Relaxed crystal structures

CaAl2Se2S2 (R-3m), relaxed in r2SCAN+rVV10:
{"group": "R-3m", "cell": {"a": 3.9, "c": 38.639}, "sites": [["Ca", "3a", 0, 0, 0], ["Al", "6c", 0, 0, 0.2369], ["Se", "6c", 0, 0, 0.1233], ["S", "6c", 0, 0, 0.2927]]}
